Relaxed structures from a DFT study of AlBr2 adsorbed on Al-terminated Al3Ti(110)

They can include metastable forms and reference structures, such as a clean host or a free molecule. Learned potentials proposed many of the starting structures, and made any amorphous part.

A slab (Al67Br2Ti18), relaxed in rev-vdW-DF2 with the first 48 atoms held:
87
Lattice="10.842 0 0 -2.7105 12.9145 0 0 0 25" pbc="T T F"
Al 1.355 2.152 6
Al 4.066 2.152 6
Al 6.776 2.152 6
Al 9.487 2.152 6
Al -1.355 6.457 6
Al 1.355 6.457 6
Al 4.066 6.457 6
Al 6.776 6.457 6
Al -1.355 10.762 6
Al 1.355 10.762 6
Al 4.066 10.762 6
Al 6.776 10.762 6
Al 0 0 7.355
Ti 2.711 0 7.355
Al 5.421 0 7.355
Ti 8.132 0 7.355
Ti 0 4.305 7.355
Al 2.71 4.305 7.355
Ti 5.421 4.305 7.355
Al 8.132 4.305 7.355
Al 0 8.61 7.355
Ti 2.711 8.61 7.355
Al 5.421 8.61 7.355
Ti 8.131 8.61 7.355
Al 1.355 2.152 8.71
Al 4.066 2.152 8.71
Al 6.776 2.152 8.71
Al 9.487 2.152 8.71
Al -1.355 6.457 8.71
Al 1.355 6.457 8.71
Al 4.066 6.457 8.71
Al 6.776 6.457 8.71
Al -1.355 10.762 8.71
Al 1.355 10.762 8.71
Al 4.066 10.762 8.71
Al 6.776 10.762 8.71
Ti 0 0 10.066
Al 2.711 0 10.066
Ti 5.421 0 10.066
Al 8.132 0 10.066
Al 0 4.305 10.066
Ti 2.71 4.305 10.066
Al 5.421 4.305 10.066
Ti 8.132 4.305 10.066
Ti 0 8.61 10.066
Al 2.711 8.61 10.066
Ti 5.421 8.61 10.066
Al 8.131 8.61 10.066
Al 1.355 2.145 11.401
Al 4.069 2.15 11.394
Al 6.78 2.153 11.409
Al 9.486 2.156 11.398
Al -1.354 6.465 11.4
Al 1.357 6.454 11.398
Al 4.062 6.457 11.409
Al 6.773 6.46 11.394
Al -1.355 10.762 11.413
Al 1.356 10.762 11.408
Al 4.066 10.762 11.408
Al 6.775 10.763 11.408
Ti 2.722 0.001 12.782
Ti 8.136 0.003 12.783
Ti 0 4.305 12.783
Ti 5.421 4.305 12.78
Ti 2.707 8.607 12.783
Ti 8.12 8.609 12.782
Al 2.725 4.268 12.924
Al 8.118 4.342 12.924
Al 0.011 0.014 12.991
Al -0.01 8.597 12.991
Al 5.411 8.619 12.963
Al 2.721 12.905 12.963
Al 4.103 2.143 14.039
Al 9.458 2.144 14.023
Al 1.384 6.466 14.024
Al 6.74 6.466 14.04
Al 1.417 2.106 14.112
Al 6.782 2.163 14.062
Al 4.061 6.447 14.062
Al 9.425 6.504 14.111
Al -1.355 10.762 14.067
Al 1.35 10.765 14.061
Al 4.066 10.762 14.065
Al 6.783 10.76 14.061
Al -0.001 4.306 15.361
Br 1.271 2.851 16.804
Br 9.575 5.76 16.808

A slab (Al67Br2Ti18), relaxed in rev-vdW-DF2 with the first 48 atoms held:
87
Lattice="10.842 0 0 -2.7105 12.9145 0 0 0 25" pbc="T T F"
Al 1.355 2.152 6
Al 4.066 2.152 6
Al 6.776 2.152 6
Al 9.487 2.152 6
Al -1.355 6.457 6
Al 1.355 6.457 6
Al 4.066 6.457 6
Al 6.776 6.457 6
Al -1.355 10.762 6
Al 1.355 10.762 6
Al 4.066 10.762 6
Al 6.776 10.762 6
Al 0 0 7.355
Ti 2.711 0 7.355
Al 5.421 0 7.355
Ti 8.132 0 7.355
Ti 0 4.305 7.355
Al 2.71 4.305 7.355
Ti 5.421 4.305 7.355
Al 8.132 4.305 7.355
Al 0 8.61 7.355
Ti 2.711 8.61 7.355
Al 5.421 8.61 7.355
Ti 8.131 8.61 7.355
Al 1.355 2.152 8.71
Al 4.066 2.152 8.71
Al 6.776 2.152 8.71
Al 9.487 2.152 8.71
Al -1.355 6.457 8.71
Al 1.355 6.457 8.71
Al 4.066 6.457 8.71
Al 6.776 6.457 8.71
Al -1.355 10.762 8.71
Al 1.355 10.762 8.71
Al 4.066 10.762 8.71
Al 6.776 10.762 8.71
Ti 0 0 10.066
Al 2.711 0 10.066
Ti 5.421 0 10.066
Al 8.132 0 10.066
Al 0 4.305 10.066
Ti 2.71 4.305 10.066
Al 5.421 4.305 10.066
Ti 8.132 4.305 10.066
Ti 0 8.61 10.066
Al 2.711 8.61 10.066
Ti 5.421 8.61 10.066
Al 8.131 8.61 10.066
Al 6.775 2.15 11.409
Al 1.356 2.155 11.409
Al 4.066 2.152 11.408
Al 9.487 2.152 11.411
Al 1.355 6.45 11.403
Al 4.066 6.462 11.394
Al 6.773 6.457 11.407
Al 9.484 6.454 11.395
Al -1.352 10.762 11.407
Al 1.354 10.757 11.394
Al 4.065 10.77 11.403
Al 6.779 10.765 11.395
Ti -0.012 4.307 12.781
Ti 5.415 4.307 12.784
Ti 2.71 8.61 12.784
Ti 8.131 8.61 12.778
Ti 0.006 12.913 12.784
Ti 5.433 12.912 12.781
Al -0.015 8.569 12.923
Al 5.435 8.651 12.923
Al 0.012 0.013 12.964
Al 2.7 4.322 12.988
Al 8.119 4.292 12.965
Al 2.721 12.898 12.988
Al 9.449 6.446 14.041
Al 4.093 6.452 14.02
Al 1.327 10.768 14.02
Al 6.814 10.773 14.041
Al 6.776 2.146 14.065
Al 1.355 2.159 14.064
Al 4.066 2.152 14.06
Al 9.487 2.152 14.065
Al 1.291 6.408 14.116
Al 6.771 6.469 14.06
Al -1.35 10.75 14.059
Al 4.13 10.811 14.116
Al 2.71 8.611 15.363
Br 1.449 7.152 16.81
Br 3.97 10.072 16.808

A slab (Al67Br2Ti18), relaxed in rev-vdW-DF2 with the first 48 atoms held:
87
Lattice="10.842 0 0 -2.7105 12.9145 0 0 0 25" pbc="T T F"
Al 1.355 2.152 6
Al 4.066 2.152 6
Al 6.776 2.152 6
Al 9.487 2.152 6
Al -1.355 6.457 6
Al 1.355 6.457 6
Al 4.066 6.457 6
Al 6.776 6.457 6
Al -1.355 10.762 6
Al 1.355 10.762 6
Al 4.066 10.762 6
Al 6.776 10.762 6
Al 0 0 7.355
Ti 2.711 0 7.355
Al 5.421 0 7.355
Ti 8.132 0 7.355
Ti 0 4.305 7.355
Al 2.71 4.305 7.355
Ti 5.421 4.305 7.355
Al 8.132 4.305 7.355
Al 0 8.61 7.355
Ti 2.711 8.61 7.355
Al 5.421 8.61 7.355
Ti 8.131 8.61 7.355
Al 1.355 2.152 8.71
Al 4.066 2.152 8.71
Al 6.776 2.152 8.71
Al 9.487 2.152 8.71
Al -1.355 6.457 8.71
Al 1.355 6.457 8.71
Al 4.066 6.457 8.71
Al 6.776 6.457 8.71
Al -1.355 10.762 8.71
Al 1.355 10.762 8.71
Al 4.066 10.762 8.71
Al 6.776 10.762 8.71
Ti 0 0 10.066
Al 2.711 0 10.066
Ti 5.421 0 10.066
Al 8.132 0 10.066
Al 0 4.305 10.066
Ti 2.71 4.305 10.066
Al 5.421 4.305 10.066
Ti 8.132 4.305 10.066
Ti 0 8.61 10.066
Al 2.711 8.61 10.066
Ti 5.421 8.61 10.066
Al 8.131 8.61 10.066
Al 1.355 2.144 11.401
Al 4.069 2.15 11.394
Al 6.78 2.152 11.409
Al 9.485 2.156 11.398
Al -1.354 6.465 11.401
Al 1.356 6.454 11.398
Al 4.062 6.457 11.409
Al 6.773 6.46 11.394
Al -1.355 10.762 11.413
Al 1.356 10.761 11.408
Al 4.066 10.762 11.408
Al 6.775 10.763 11.408
Ti 2.722 0 12.782
Ti 8.136 0.004 12.783
Ti 0 4.304 12.783
Ti 5.422 4.304 12.78
Ti 2.706 8.607 12.784
Ti 8.12 8.608 12.783
Al 2.726 4.267 12.924
Al 8.117 4.343 12.924
Al 0.01 0.014 12.992
Al -0.01 8.595 12.991
Al 5.411 8.619 12.964
Al 2.721 12.905 12.963
Al 4.102 2.143 14.039
Al 9.458 2.145 14.023
Al 1.384 6.463 14.023
Al 6.739 6.466 14.04
Al 1.416 2.107 14.113
Al 6.781 2.163 14.062
Al 4.06 6.446 14.062
Al 9.425 6.502 14.113
Al -1.356 10.761 14.068
Al 1.349 10.764 14.061
Al 4.066 10.762 14.064
Al 6.782 10.759 14.061
Al -0.001 4.304 15.361
Br 1.261 2.846 16.809
Br 9.575 5.76 16.808
